Relaxed structures: Fm-3m Fe3Al(110) on Fm-3m Al(110)

1 cell of Fe3Al(110) on 2 of Al(110), with [1-10] along [001]; the film is strained by −2.2% and −2.2% in the plane and +2.5% along its normal. The learned potential PET-MAD placed the film on the substrate, for up to three pairs of terminations. DFT then relaxed up to 6 Å on each side of the interface, with the rest of the substrate held and the rest of the film rigid, and the same atoms of each slab alone.

The interface (24 Al and 18 Fe atoms), relaxed in r2SCAN+rVV10:
42
Lattice="0 3.9777 0 -5.6254 0 0 0 0 38.4" pbc="T T F"
Al -2.813 0.001 7.393
Al 0 0.001 7.393
Al -4.22 1.988 8.712
Al -1.407 1.988 8.712
Al -5.624 3.976 10.185
Al -2.812 3.976 10.185
Al -4.218 1.987 11.554
Al -1.405 1.987 11.554
Al -2.813 0 12.995
Al 0 0 12.995
Al -4.218 1.988 14.45
Al -1.409 1.988 14.45
Al -0.002 3.977 15.828
Al -2.814 3.977 15.853
Al -4.212 1.988 17.288
Al -1.417 1.988 17.288
Al -2.814 3.977 18.642
Al -0.002 3.977 18.562
Al -0.001 1.988 20.59
Fe -4.251 3.977 20.622
Fe -1.377 3.977 20.622
Fe -2.814 1.988 20.653
Al -2.814 0 22.674
Fe -0.001 0 22.696
Fe -4.217 1.989 22.679
Fe -1.41 1.989 22.679
Fe -4.219 0 24.746
Fe -1.408 0 24.746
Fe -2.814 1.989 24.743
Al -0.001 1.989 24.748
Al -2.814 0 26.828
Fe -0.001 0 26.828
Fe -4.22 1.989 26.828
Fe -1.407 1.989 26.828
Fe -4.22 0 28.913
Fe -1.407 0 28.913
Fe -2.814 1.989 28.913
Al -0.001 1.989 28.913
Al -2.814 0 30.997
Fe -0.001 0 30.997
Fe -4.22 1.989 30.997
Fe -1.407 1.989 30.997

The strained slab of Fm-3m Fe3Al(110) alone (6 Al and 18 Fe atoms), relaxed in r2SCAN+rVV10:
24
Lattice="0 3.9777 0 -5.6254 0 0 0 0 24" pbc="T T F"
Al -0.007 1.98 6.718
Fe -4.151 3.969 6.758
Fe -1.488 3.969 6.758
Fe -2.819 1.979 6.972
Fe -4.255 1.98 8.878
Fe -1.383 1.98 8.877
Al -2.819 3.969 8.921
Fe -0.006 3.969 8.862
Fe -2.817 1.983 10.95
Al -0.005 1.983 10.955
Fe -4.231 3.972 10.965
Fe -1.404 3.972 10.965
Fe -4.222 1.987 13.042
Fe -1.409 1.987 13.042
Al -2.816 3.976 13.042
Fe -0.003 3.976 13.042
Fe -2.816 1.987 15.127
Al -0.003 1.987 15.127
Fe -4.222 3.976 15.127
Fe -1.409 3.976 15.127
Fe -4.222 1.987 17.212
Fe -1.409 1.987 17.212
Al -2.816 3.976 17.212
Fe -0.003 3.976 17.212
